Relaxed structures from a DFT study of these cases:
- the reaction N-H* + Ru(tmm)(CO)3 → N-Ru(CO)3(tmm·H)* (Ru(tmm)(CO)3 = tricarbonyl(trimethylenemethane)ruthenium) at a full inhibitor layer of hexafluoroacetylacetone (enol) (bound by Hhfac + NH2* → C5HO2F6* + NH3; 1.7 per nm²), less one molecule per cell, on amorphous Si3N4 with 4.3 NH2 and 4.3 NH per nm²
- the reaction Ru(tmm)(CO)3 → Ru(tmm)(CO)2* + CO (Ru(tmm)(CO)3 = tricarbonyl(trimethylenemethane)ruthenium) at a full inhibitor layer of hexafluoroacetylacetone (enol) (bound by Hhfac + NH2* → C5HO2F6* + NH3; 1.7 per nm²), less one molecule per cell, on amorphous Si3N4 with 4.3 NH2 and 4.3 NH per nm²
- tricarbonyl(trimethylenemethane)ruthenium adsorbed on a full inhibitor layer of hexafluoroacetylacetone (enol) (bound by Hhfac + NH2* → C5HO2F6* + NH3; 1.7 per nm²), less one molecule per cell, on amorphous Si3N4 with 4.3 NH2 and 4.3 NH per nm²
- the reaction [C5HF6O2]* + Ru(tmm)(CO)3 → [C5HF6O2]Ru(tmm)(CO)2* + CO (Ru(tmm)(CO)3 = tricarbonyl(trimethylenemethane)ruthenium) at a full inhibitor layer of hexafluoroacetylacetone (enol) (bound by Hhfac + NH2* → C5HO2F6* + NH3; 1.7 per nm²), less one molecule per cell, on amorphous Si3N4 with 4.3 NH2 and 4.3 NH per nm²
- the reaction Ru(tmm)(CO)3 → Ru(tmm)(CO)2* + CO (Ru(tmm)(CO)3 = tricarbonyl(trimethylenemethane)ruthenium) at a full inhibitor layer of hexafluoroacetylacetone (enol) (bound by Hhfac + NH2* → C5HO2F6* + NH3; 1.7 per nm²) on amorphous Si3N4 with 4.3 NH2 and 4.3 NH per nm²
- the reaction [C5HF6O2]* + Ru(tmm)(CO)3 → [C5HF6O2]Ru(tmm)(CO)2* + CO (Ru(tmm)(CO)3 = tricarbonyl(trimethylenemethane)ruthenium) at a full inhibitor layer of hexafluoroacetylacetone (enol) (bound by Hhfac + NH2* → C5HO2F6* + NH3; 1.7 per nm²) on amorphous Si3N4 with 4.3 NH2 and 4.3 NH per nm²
- tricarbonyl(trimethylenemethane)ruthenium adsorbed on a full inhibitor layer of hexafluoroacetylacetone (enol) (bound by Hhfac + NH2* → C5HO2F6* + NH3; 1.7 per nm²) on amorphous Si3N4 with 4.3 NH2 and 4.3 NH per nm²
- the reaction N-H* + Ru(tmm)(CO)3 → N-Ru(CO)3(tmm·H)* (Ru(tmm)(CO)3 = tricarbonyl(trimethylenemethane)ruthenium) at a full inhibitor layer of hexafluoroacetylacetone (enol) (bound by Hhfac + NH2* → C5HO2F6* + NH3; 1.7 per nm²) on amorphous Si3N4 with 4.3 NH2 and 4.3 NH per nm²

They can include metastable forms and reference structures, such as a clean host or a free molecule. Learned potentials proposed many of the starting structures, and made any amorphous part.

A slab (C17F12H32N44O7RuSi31), relaxed in r2SCAN+rVV10 with the first 39 atoms held:
144
Lattice="10.7284 0 0 0.5929 10.8538 0 0 0 32.5" pbc="T T F"
H 2.188 4.547 6
H 5.754 2.33 6.18
H 10.494 4.261 6.169
H 3.997 7.335 6.398
H 6.981 8.052 6.418
H 3.483 2.948 6.589
H 6.258 10.457 6.727
H 5.228 4.859 6.786
Si 1.007 4.577 6.898
H 1.956 8.568 7.009
H 10.335 1.802 7.179
N 3.734 6.919 7.282
Si 5.192 1.868 7.478
N 3.711 2.662 7.536
N 8.811 6.255 7.483
H 2.967 10.382 7.474
N 5.474 0.144 7.553
H 8.732 0.884 7.606
H 11.187 8.916 7.608
N 0.959 6.191 7.706
Si 7.428 7.49 7.714
N 8.138 0.096 7.828
Si 4.791 5.75 7.882
Si 2.231 7.385 7.867
N 10.335 8.554 8.019
N 1.193 3.546 8.275
Si 10.277 6.88 8.401
N 3.258 10.443 8.433
Si 10.619 2.415 8.501
N 6.178 6.616 8.522
Si 6.697 0.455 8.707
N 6.376 2.136 8.839
Si 2.889 3.427 8.774
Si 9.291 9.658 8.783
Si 8.696 4.95 8.914
N 7.897 8.588 8.904
N 9.094 3.269 8.985
N 3.942 4.813 9.137
N 2.371 7.853 9.543
Si 2.251 0.797 9.605
N 0.531 1.134 9.566
Si 3.472 9.26 9.634
Si 7.494 3.031 9.848
N 9.774 5.997 9.798
N 7.28 4.751 9.905
N 3.081 2.258 9.986
N 4.982 8.64 9.974
Si 6.629 8.941 10.015
Si 6.423 6.209 10.224
N 7.119 10.534 10.348
N 9.662 10.486 10.307
Si 3.923 5.093 10.824
N 3.382 10.561 10.803
Si 10.532 0.233 10.906
Si 1.971 7.076 11.109
N 5.013 6.285 11.229
N 6.977 7.655 11.166
N 2.299 5.346 11.263
N 7.776 2.46 11.465
Si 10.008 5.773 11.461
Si 8.459 10.283 11.503
Si 3.653 2.444 11.609
N 4.63 3.793 11.624
Si 4.749 7.954 11.608
N 0.95 9.659 11.662
N 10.485 4.122 11.755
N 0.398 7.027 11.807
N 3.068 8.022 12.102
N 4.724 1.241 12.192
N 10.462 1.353 12.265
Si 9.414 2.787 12.261
Si 1.407 4.245 12.324
Si 4.331 10.708 12.251
N 9.027 8.836 12.411
Si 6.431 1.728 12.533
N 2.185 2.694 12.523
H 5.041 4.034 12.521
N 8.699 6.054 12.559
Si 7.94 7.549 12.567
Si 10.712 8.529 12.576
N 5.185 9.277 12.655
N 7.273 0.265 12.847
Si 2.148 9.349 12.867
H 6.137 9.529 12.883
Si 1.267 1.393 13.158
H 8.434 5.284 13.17
N 2.315 0.002 13.305
H 7.679 0.091 13.753
N 6.211 2.676 13.912
N 9.05 3.292 13.856
N 1.317 4.824 13.95
H 1.148 5.822 14.024
O 7.046 7.782 13.995
N 1.015 8.706 13.978
H 6.748 3.484 14.182
H 9.819 3.752 14.331
H 5.343 2.61 14.425
O 4.152 6.292 14.393
H 8.492 2.743 14.492
H 2.155 4.598 14.473
O 0.806 1.698 14.734
H 9.961 6.477 14.819
C 3.397 7.05 14.793
O 6.949 5.17 14.944
F 6.001 10.334 14.984
H 9.523 8.191 15.071
C 6.72 8.031 15.233
O 3.387 2.923 15.44
C 9.76 7.251 15.558
F 8.017 9.942 15.649
F 9.413 0.674 15.709
C 6.742 9.498 15.701
Ru 2.133 8.122 15.797
C 2.962 9.866 15.873
C 0.647 1.964 15.976
C 6.786 5.721 16.013
H 8.898 6.934 16.14
H 0.825 5.417 16.192
C 6.499 7.112 16.207
O 3.497 10.784 16.293
C 2.79 3.072 16.493
C 10.863 7.409 16.537
C 10.038 1.497 16.55
F 9.23 2.542 16.789
C 1.477 2.618 16.828
C 0.994 6.326 16.756
H 10.514 9.496 16.812
F 6.338 9.611 16.973
F 6.826 3.625 17.136
F 4.183 4.883 17.09
C 11.137 8.67 17.122
H 6.273 7.458 17.202
C 7.104 4.911 17.298
C 3.15 7.821 17.34
F 8.431 5.028 17.541
C 3.54 3.826 17.618
F 10.206 0.859 17.721
H 1.495 6.205 17.706
H 1.121 2.769 17.837
H 0.799 8.731 18.131
F 4.436 3.025 18.2
O 3.79 7.673 18.278
F 6.471 5.362 18.39
F 2.731 4.296 18.585

A slab (C17F12H32N44O7RuSi31), relaxed in r2SCAN+rVV10 with the first 39 atoms held:
144
Lattice="10.7284 0 0 0.5929 10.8538 0 0 0 32.5" pbc="T T F"
H 2.188 4.547 6
H 5.754 2.33 6.18
H 10.494 4.261 6.169
H 3.997 7.335 6.398
H 6.981 8.052 6.418
H 3.483 2.948 6.589
H 6.258 10.457 6.727
H 5.228 4.859 6.786
Si 1.007 4.577 6.898
H 1.956 8.568 7.009
H 10.335 1.802 7.179
N 3.734 6.919 7.282
Si 5.192 1.868 7.478
N 3.711 2.662 7.536
N 8.811 6.255 7.483
H 2.967 10.382 7.474
N 5.474 0.144 7.553
H 8.732 0.884 7.606
H 11.187 8.916 7.608
N 0.959 6.191 7.706
Si 7.428 7.49 7.714
N 8.138 0.096 7.828
Si 4.791 5.75 7.882
Si 2.231 7.385 7.867
N 10.335 8.554 8.019
N 1.193 3.546 8.275
Si 10.277 6.88 8.401
N 3.258 10.443 8.433
Si 10.619 2.415 8.501
N 6.178 6.616 8.522
Si 6.697 0.455 8.707
N 6.376 2.136 8.839
Si 2.889 3.427 8.774
Si 9.291 9.658 8.783
Si 8.696 4.95 8.914
N 7.897 8.588 8.904
N 9.094 3.269 8.985
N 3.942 4.813 9.137
N 2.371 7.853 9.543
Si 2.259 0.798 9.613
N 0.535 1.129 9.556
Si 3.483 9.26 9.628
Si 7.5 3.027 9.844
N 9.796 5.973 9.787
N 7.271 4.736 9.884
N 3.072 2.265 10.002
N 4.982 8.636 10.012
Si 6.641 8.917 10.035
Si 6.423 6.192 10.21
N 7.1 10.528 10.346
N 9.64 10.506 10.325
Si 3.915 5.103 10.827
N 3.423 10.56 10.802
Si 10.525 0.252 10.896
Si 1.949 7.068 11.114
N 7.062 7.58 11.073
N 5.014 6.291 11.238
N 2.29 5.347 11.281
Si 10.028 5.738 11.442
N 7.799 2.465 11.467
Si 8.416 10.329 11.52
Si 3.663 2.457 11.625
N 4.631 3.806 11.611
Si 4.689 7.942 11.615
N 0.958 9.666 11.613
N 10.517 4.108 11.782
N 11.095 7.047 11.792
N 3.034 7.992 12.143
N 4.755 1.274 12.224
Si 4.399 10.712 12.235
N 10.506 1.355 12.262
Si 9.444 2.771 12.284
Si 1.427 4.251 12.385
N 8.945 8.85 12.408
H 5.092 4.025 12.491
N 8.679 5.968 12.482
Si 7.948 7.475 12.491
Si 10.638 8.574 12.476
Si 6.465 1.779 12.564
N 2.222 2.704 12.585
N 5.293 9.275 12.573
Si 2.153 9.366 12.832
N 7.393 0.386 12.899
Si 1.303 1.378 13.182
H 8.599 5.296 13.239
N 2.962 10.833 13.296
H 5.485 9.132 13.553
H 7.918 10.706 13.754
N 6.205 2.862 13.852
N 9.096 3.219 13.926
O 6.939 7.477 13.874
N 0.897 8.843 13.888
N 1.312 4.801 14.005
H 6.966 3.393 14.249
H 0.992 5.739 14.209
H 9.933 3.617 14.354
H 8.777 2.463 14.522
H 5.423 2.713 14.476
H 2.082 4.549 14.606
F 4.77 5.618 14.602
H 0.948 8.215 14.675
O 0.832 1.651 14.779
C 6.768 6.827 14.992
O 9.75 7.066 14.994
F 4.574 7.728 15.047
F 9.412 0.166 15.254
C 5.288 6.629 15.323
F 5.395 10.424 15.265
O 3.528 2.149 15.661
C 0.909 0.808 15.793
C 7.663 6.353 15.893
C 9.084 6.54 15.866
C 10.276 0.317 16.259
C 3.323 1.077 16.294
C 4.539 0.134 16.47
C 2.017 0.47 16.485
F 5.111 6.347 16.618
F 5.667 0.74 16.84
F 10.39 4.82 16.848
O 2.457 5.663 16.754
H 7.254 5.859 16.758
F 10.936 10.019 16.941
C 2.877 4.641 17.048
F 9.737 1.244 17.093
C 9.839 6.016 17.118
H 2.511 10.563 17.247
F 4.894 9.983 17.327
C 5.389 3.36 17.534
O 6.502 3.645 17.537
F 10.809 6.864 17.46
Ru 3.539 3.003 17.751
F 9.04 5.858 18.187
H 1.11 1.666 18.594
C 1.603 2.589 18.862
H 0.963 3.458 18.947
H 3.266 0.475 19.159
C 3.685 1.445 19.394
C 2.802 2.54 19.628
C 3.479 3.804 19.751
H 2.878 4.7 19.85
H 4.654 1.438 19.877
H 4.445 3.833 20.24
O 7.808 2.422 24.445
C 7.268 2.502 25.43

A slab (C16F12H32N44O6RuSi31), relaxed in r2SCAN+rVV10 with the first 39 atoms held:
142
Lattice="10.7284 0 0 0.5929 10.8538 0 0 0 32.5" pbc="T T F"
H 2.188 4.547 6
H 5.754 2.33 6.18
H 10.494 4.261 6.169
H 3.997 7.335 6.398
H 6.981 8.052 6.418
H 3.483 2.948 6.589
H 6.258 10.457 6.727
H 5.228 4.859 6.786
Si 1.007 4.577 6.898
H 1.956 8.568 7.009
H 10.335 1.802 7.179
N 3.734 6.919 7.282
Si 5.192 1.868 7.478
N 3.711 2.662 7.536
N 8.811 6.255 7.483
H 2.967 10.382 7.474
N 5.474 0.144 7.553
H 8.732 0.884 7.606
H 11.187 8.916 7.608
N 0.959 6.191 7.706
Si 7.428 7.49 7.714
N 8.138 0.096 7.828
Si 4.791 5.75 7.882
Si 2.231 7.385 7.867
N 10.335 8.554 8.019
N 1.193 3.546 8.275
Si 10.277 6.88 8.401
N 3.258 10.443 8.433
Si 10.619 2.415 8.501
N 6.178 6.616 8.522
Si 6.697 0.455 8.707
N 6.376 2.136 8.839
Si 2.889 3.427 8.774
Si 9.291 9.658 8.783
Si 8.696 4.95 8.914
N 7.897 8.588 8.904
N 9.094 3.269 8.985
N 3.942 4.813 9.137
N 2.371 7.853 9.543
Si 2.259 0.798 9.613
N 0.535 1.129 9.556
Si 3.483 9.26 9.628
Si 7.5 3.027 9.844
N 9.796 5.972 9.786
N 7.271 4.736 9.884
N 3.073 2.265 10.002
N 4.982 8.636 10.012
Si 6.641 8.917 10.035
Si 6.423 6.192 10.21
N 7.101 10.528 10.347
N 9.64 10.505 10.325
Si 3.916 5.103 10.827
N 3.422 10.56 10.803
Si 10.525 0.253 10.897
Si 1.949 7.068 11.114
N 7.063 7.579 11.073
N 5.015 6.291 11.239
N 2.29 5.347 11.281
Si 10.028 5.737 11.441
N 7.799 2.465 11.468
Si 8.417 10.328 11.52
Si 3.664 2.456 11.624
N 4.632 3.805 11.61
Si 4.688 7.942 11.615
N 0.957 9.667 11.616
N 10.517 4.108 11.781
N 11.095 7.046 11.791
N 3.034 7.992 12.143
N 4.755 1.273 12.224
Si 4.399 10.712 12.236
N 10.507 1.356 12.263
Si 9.444 2.771 12.284
Si 1.428 4.251 12.384
N 8.945 8.849 12.409
H 5.092 4.025 12.491
N 8.679 5.967 12.481
Si 7.949 7.474 12.491
Si 10.638 8.573 12.477
Si 6.466 1.778 12.563
N 2.223 2.704 12.583
N 5.293 9.275 12.573
Si 2.152 9.366 12.834
N 7.393 0.385 12.899
Si 1.304 1.38 13.183
H 8.597 5.293 13.236
N 2.961 10.834 13.298
H 5.488 9.131 13.552
H 7.922 10.708 13.755
N 6.204 2.858 13.853
N 9.094 3.222 13.924
O 6.941 7.475 13.876
N 0.897 8.839 13.89
N 1.31 4.802 14.003
H 6.961 3.396 14.249
H 0.974 5.735 14.206
H 9.932 3.613 14.355
H 8.766 2.471 14.521
H 5.421 2.709 14.476
H 2.085 4.566 14.603
F 4.784 5.59 14.627
H 0.954 8.2 14.668
O 0.835 1.664 14.777
C 6.773 6.821 14.991
O 9.76 7.046 14.993
F 4.571 7.706 15.029
F 9.409 0.162 15.259
C 5.293 6.619 15.327
F 5.381 10.403 15.265
O 3.534 2.129 15.657
C 0.899 0.828 15.798
C 7.669 6.338 15.887
C 9.091 6.515 15.86
C 10.256 0.373 16.268
C 3.317 1.063 16.294
C 4.521 0.105 16.473
C 2.002 0.475 16.491
F 5.12 6.362 16.628
O 2.472 5.65 16.749
H 7.258 5.84 16.75
F 10.398 4.783 16.82
F 5.653 0.694 16.858
F 9.708 1.355 17.03
C 2.896 4.628 17.041
F 10.898 10.121 17.023
C 9.844 5.974 17.106
F 4.857 9.949 17.319
H 2.485 10.576 17.259
C 5.412 3.336 17.504
O 6.526 3.613 17.492
F 10.812 6.819 17.463
Ru 3.561 2.992 17.743
F 9.044 5.798 18.171
H 1.13 1.673 18.616
C 1.633 2.594 18.873
H 1 3.468 18.962
H 3.286 0.471 19.162
C 3.713 1.439 19.391
C 2.839 2.541 19.629
C 3.525 3.8 19.741
H 2.932 4.702 19.841
H 4.686 1.428 19.865
H 4.497 3.824 20.218

A slab (C12F6H33N45O5RuSi31), relaxed in r2SCAN+rVV10 with the first 39 atoms held:
133
Lattice="10.7284 0 0 0.5929 10.8538 0 0 0 27.5" pbc="T T F"
H 2.188 4.547 6
H 5.754 2.33 6.18
H 10.494 4.261 6.169
H 3.997 7.335 6.398
H 6.981 8.052 6.417
H 3.483 2.948 6.589
H 6.258 10.457 6.727
H 5.228 4.859 6.786
Si 1.007 4.577 6.898
H 1.956 8.568 7.009
H 10.335 1.802 7.178
N 3.734 6.919 7.282
Si 5.192 1.868 7.478
N 3.711 2.662 7.536
N 8.811 6.255 7.483
H 2.967 10.382 7.474
N 5.474 0.144 7.553
H 8.732 0.884 7.605
H 11.187 8.916 7.608
N 0.959 6.191 7.706
Si 7.428 7.49 7.714
N 8.138 0.096 7.828
Si 4.791 5.75 7.882
Si 2.231 7.385 7.867
N 10.335 8.554 8.019
N 1.193 3.546 8.275
Si 10.277 6.88 8.401
N 3.258 10.443 8.433
Si 10.619 2.415 8.501
N 6.178 6.616 8.522
Si 6.697 0.455 8.707
N 6.376 2.136 8.839
Si 2.889 3.427 8.774
Si 9.291 9.658 8.783
Si 8.696 4.95 8.914
N 7.897 8.588 8.904
N 9.094 3.269 8.985
N 3.942 4.813 9.137
N 2.371 7.853 9.543
Si 2.268 0.795 9.615
N 0.545 1.135 9.555
Si 3.486 9.259 9.63
Si 7.499 3.028 9.839
N 9.792 5.975 9.783
N 7.275 4.741 9.894
N 3.084 2.26 9.995
N 4.982 8.629 10
Si 6.64 8.92 10.04
Si 6.424 6.199 10.218
N 7.103 10.533 10.346
N 9.644 10.523 10.311
Si 3.919 5.091 10.827
N 3.43 10.559 10.812
Si 10.528 0.26 10.882
Si 1.966 7.059 11.103
N 7.022 7.597 11.111
N 5.01 6.28 11.245
N 2.295 5.336 11.287
Si 10.026 5.746 11.438
N 7.797 2.454 11.456
Si 8.427 10.342 11.512
Si 3.663 2.447 11.621
N 4.632 3.793 11.606
Si 4.718 7.942 11.617
N 0.969 9.674 11.595
N 10.505 4.107 11.766
N 11.111 7.044 11.764
N 3.043 7.986 12.138
N 4.748 1.271 12.245
N 10.493 1.352 12.255
Si 9.434 2.771 12.27
Si 4.392 10.708 12.265
Si 1.415 4.235 12.368
Si 10.642 8.573 12.418
N 8.969 8.864 12.36
H 5.118 4.002 12.475
N 8.723 6.025 12.508
Si 7.926 7.517 12.548
Si 6.463 1.781 12.558
N 2.204 2.69 12.551
N 5.251 9.275 12.605
Si 2.15 9.357 12.819
N 7.39 0.387 12.901
Si 1.288 1.375 13.162
H 8.571 5.329 13.229
N 2.936 10.831 13.312
H 5.796 9.128 13.45
N 6.219 2.907 13.813
H 7.91 10.7 13.751
N 9.084 3.205 13.912
N 0.875 8.812 13.864
N 1.275 4.769 14
N 7.067 7.669 14.041
H 7.01 3.398 14.203
H 0.962 5.713 14.171
H 9.904 3.639 14.334
H 6.432 6.922 14.296
H 5.442 2.771 14.447
H 3.46 6.429 14.425
H 8.799 2.435 14.507
H 2.023 4.519 14.633
H 0.954 8.151 14.622
O 0.763 1.67 14.745
H 7.644 7.889 14.843
H 4.523 5.09 15.112
O 3.528 2.382 15.243
C 4.078 6.072 15.242
H 3.373 8.638 15.532
F 9.552 0.118 15.684
F 5.291 0.066 15.788
C 0.991 1.061 15.877
C 3.408 1.473 16.044
C 4.736 7.032 16.072
C 3.996 8.23 16.32
C 2.181 0.867 16.494
O 10.982 6.732 16.515
C 10.421 0.637 16.555
C 4.725 0.93 16.659
C 1.351 6.583 16.815
F 5.596 1.918 16.873
H 4.396 8.944 17.027
F 9.834 1.724 17.101
H 5.905 5.53 17.115
C 5.426 6.498 17.204
Ru 3.187 6.381 17.297
H 2.195 0.283 17.402
F 11.213 10.6 17.534
F 4.548 0.277 17.819
C 3.098 4.555 17.867
H 5.855 7.181 17.926
O 3.089 3.473 18.241
C 3.007 7.151 19.039
O 2.93 7.641 20.069

A slab (C12F6H33N45O5RuSi31), relaxed in r2SCAN+rVV10 with the first 39 atoms held:
133
Lattice="10.7284 0 0 0.5929 10.8538 0 0 0 27.5" pbc="T T F"
H 2.188 4.547 6
H 5.754 2.33 6.18
H 10.494 4.261 6.169
H 3.997 7.335 6.398
H 6.981 8.052 6.417
H 3.483 2.948 6.589
H 6.258 10.457 6.727
H 5.228 4.859 6.786
Si 1.007 4.577 6.898
H 1.956 8.568 7.009
H 10.335 1.802 7.178
N 3.734 6.919 7.282
Si 5.192 1.868 7.478
N 3.711 2.662 7.536
N 8.811 6.255 7.483
H 2.967 10.382 7.474
N 5.474 0.144 7.553
H 8.732 0.884 7.605
H 11.187 8.916 7.608
N 0.959 6.191 7.706
Si 7.428 7.49 7.714
N 8.138 0.096 7.828
Si 4.791 5.75 7.882
Si 2.231 7.385 7.867
N 10.335 8.554 8.019
N 1.193 3.546 8.275
Si 10.277 6.88 8.401
N 3.258 10.443 8.433
Si 10.619 2.415 8.501
N 6.178 6.616 8.522
Si 6.697 0.455 8.707
N 6.376 2.136 8.839
Si 2.889 3.427 8.774
Si 9.291 9.658 8.783
Si 8.696 4.95 8.914
N 7.897 8.588 8.904
N 9.094 3.269 8.985
N 3.942 4.813 9.137
N 2.371 7.853 9.543
Si 2.266 0.795 9.616
N 0.543 1.135 9.559
Si 3.485 9.26 9.633
Si 7.498 3.028 9.84
N 9.791 5.976 9.783
N 7.276 4.741 9.895
N 3.088 2.257 9.992
N 4.981 8.633 10.003
Si 6.639 8.921 10.038
Si 6.421 6.199 10.217
N 7.105 10.532 10.346
N 9.647 10.516 10.312
Si 3.921 5.089 10.825
N 3.424 10.56 10.818
Si 10.527 0.259 10.888
Si 1.969 7.059 11.103
N 7.016 7.6 11.116
N 5.008 6.281 11.237
N 2.296 5.335 11.279
Si 10.029 5.744 11.436
N 7.799 2.45 11.453
Si 8.429 10.336 11.512
Si 3.668 2.444 11.615
N 4.639 3.789 11.598
Si 4.717 7.94 11.621
N 0.965 9.678 11.613
N 10.51 4.104 11.756
N 0.386 7.041 11.763
N 3.041 7.989 12.137
N 4.746 1.267 12.249
N 10.489 1.353 12.261
Si 9.433 2.775 12.266
Si 4.385 10.708 12.274
Si 1.422 4.233 12.355
Si 10.643 8.565 12.423
N 8.97 8.857 12.362
N 2.207 2.685 12.541
H 5.105 4.012 12.474
N 8.724 6.021 12.506
Si 7.927 7.511 12.547
Si 6.463 1.776 12.56
N 5.237 9.271 12.621
Si 2.147 9.351 12.834
N 7.387 0.378 12.897
Si 1.285 1.38 13.161
H 8.574 5.318 13.222
N 2.927 10.833 13.327
H 5.844 9.146 13.424
N 6.234 2.884 13.821
H 7.94 10.712 13.76
N 9.079 3.24 13.898
N 0.873 8.787 13.874
N 1.301 4.771 13.987
N 7.072 7.664 14.052
H 6.988 3.46 14.162
H 1.095 5.743 14.16
H 9.901 3.665 14.324
H 6.472 6.887 14.304
H 5.41 2.86 14.404
O 4.542 5.571 14.371
H 8.749 2.503 14.51
H 2.012 4.425 14.618
H 0.993 8.088 14.593
O 0.769 1.738 14.734
H 7.69 7.861 14.831
O 3.534 2.624 15.29
C 4.028 5.899 15.342
H 3.969 8.906 15.455
F 9.648 0.126 15.778
F 5.181 0.185 15.805
C 0.992 1.262 15.926
C 3.408 1.723 16.102
C 3.351 8.716 16.327
H 2.371 9.176 16.318
C 10.423 0.833 16.603
C 2.169 1.171 16.59
C 4.713 1.107 16.675
O 11.037 6.274 16.659
H 5.854 7.889 16.653
F 5.656 2.036 16.83
C 1.448 6.329 16.759
F 9.726 1.927 16.971
Ru 3.331 6.576 16.983
H 2.178 0.655 17.538
C 5.2 7.709 17.498
C 3.986 8.458 17.582
F 10.638 0.098 17.706
F 4.533 0.496 17.855
C 3.632 4.972 17.987
H 5.675 7.377 18.412
O 3.804 3.996 18.56
C 3.106 8.076 18.641
H 2.122 8.528 18.688
H 3.531 7.756 19.584

A slab (C12F6H33N45O5RuSi31), relaxed in r2SCAN+rVV10 with the first 39 atoms held:
133
Lattice="10.7284 0 0 0.5929 10.8538 0 0 0 27.5" pbc="T T F"
H 2.188 4.547 6
H 5.754 2.33 6.18
H 10.494 4.261 6.169
H 3.997 7.335 6.398
H 6.981 8.052 6.417
H 3.483 2.948 6.589
H 6.258 10.457 6.727
H 5.228 4.859 6.786
Si 1.007 4.577 6.898
H 1.956 8.568 7.009
H 10.335 1.802 7.178
N 3.734 6.919 7.282
Si 5.192 1.868 7.478
N 3.711 2.662 7.536
N 8.811 6.255 7.483
H 2.967 10.382 7.474
N 5.474 0.144 7.553
H 8.732 0.884 7.605
H 11.187 8.916 7.608
N 0.959 6.191 7.706
Si 7.428 7.49 7.714
N 8.138 0.096 7.828
Si 4.791 5.75 7.882
Si 2.231 7.385 7.867
N 10.335 8.554 8.019
N 1.193 3.546 8.275
Si 10.277 6.88 8.401
N 3.258 10.443 8.433
Si 10.619 2.415 8.501
N 6.178 6.616 8.522
Si 6.697 0.455 8.707
N 6.376 2.136 8.839
Si 2.889 3.427 8.774
Si 9.291 9.658 8.783
Si 8.696 4.95 8.914
N 7.897 8.588 8.904
N 9.094 3.269 8.985
N 3.942 4.813 9.137
N 2.371 7.853 9.543
Si 2.264 0.796 9.615
N 0.541 1.131 9.552
Si 3.486 9.258 9.628
Si 7.498 3.029 9.839
N 9.794 5.973 9.784
N 7.274 4.741 9.89
N 3.07 2.266 10.007
N 4.981 8.628 9.998
Si 6.639 8.919 10.038
Si 6.426 6.2 10.217
N 7.104 10.531 10.343
N 9.645 10.516 10.312
Si 3.92 5.094 10.827
N 3.426 10.558 10.808
Si 10.528 0.258 10.884
Si 1.966 7.064 11.106
N 7.029 7.595 11.105
N 5.013 6.283 11.244
N 2.297 5.342 11.282
Si 10.027 5.747 11.439
N 7.794 2.463 11.458
Si 8.426 10.331 11.51
Si 3.659 2.454 11.631
N 4.633 3.797 11.612
Si 4.714 7.942 11.615
N 0.968 9.674 11.603
N 10.518 4.113 11.779
N 11.111 7.047 11.768
N 3.043 7.989 12.142
N 4.748 1.271 12.233
N 10.497 1.36 12.249
Si 9.437 2.779 12.272
Si 4.394 10.709 12.25
Si 1.426 4.261 12.387
Si 10.64 8.574 12.428
N 8.965 8.858 12.369
Si 6.466 1.773 12.55
H 5.107 4.007 12.488
N 8.713 6.014 12.5
Si 7.923 7.508 12.548
N 2.217 2.713 12.598
N 5.26 9.279 12.589
Si 2.149 9.358 12.828
N 7.39 0.38 12.889
Si 1.283 1.387 13.171
H 8.585 5.325 13.233
N 2.938 10.839 13.303
H 5.778 9.12 13.446
N 6.202 2.861 13.835
H 7.938 10.712 13.751
N 9.075 3.224 13.907
N 0.871 8.823 13.872
N 1.302 4.868 13.998
N 7.062 7.642 14.045
H 1.079 5.849 14.103
H 6.974 3.379 14.231
H 9.891 3.651 14.344
H 6.552 6.825 14.359
H 8.765 2.468 14.505
H 5.487 2.603 14.502
H 2.043 4.616 14.638
O 0.767 1.701 14.748
H 0.958 8.214 14.672
H 4.194 4.486 14.836
H 4.339 6.319 14.779
H 7.621 7.985 14.816
C 4.472 5.401 15.344
F 9.314 0.209 15.45
O 3.626 1.823 15.474
F 6.02 10.733 15.47
F 4.412 9.294 15.7
C 0.811 0.93 15.813
C 3.248 0.757 15.917
C 4.882 10.482 16.124
C 1.918 0.418 16.379
C 10.16 0.663 16.388
C 5.482 5.333 16.359
H 5.618 7.491 16.566
H 5.163 3.212 16.706
F 9.633 1.81 16.863
O 1.901 7.95 16.967
C 5.704 6.546 17.084
C 5.458 4.149 17.161
C 2.589 7.056 17.177
H 2.405 10.537 17.166
O 1.471 3.488 17.376
C 2.318 4.254 17.392
F 5.175 10.351 17.432
F 10.777 10.632 17.389
Ru 3.726 5.552 17.455
H 6.367 6.525 17.941
H 6.123 4.086 18.013
C 3.806 5.649 19.365
O 3.893 5.711 20.503
